Relaxed crystal structures

InThTe (P4/nmm), relaxed in r2SCAN:
{"group": "P4/nmm", "origin": 2, "cell": {"a": 4.363, "c": 9.398}, "sites": [["Th", "2c", 0.25, 0.25, 0.2764], ["Te", "2c", 0.25, 0.25, 0.6303], ["In", "2a", 0.75, 0.25, 0]]}

ThSbTe (I4/mmm), relaxed in r2SCAN:
{"group": "I4/mmm", "cell": {"a": 4.464, "c": 18.171}, "sites": [["Th", "4e", 0, 0, 0.1291], ["Te", "4e", 0, 0, 0.3123], ["Sb", "4c", 0, 0.5, 0]]}
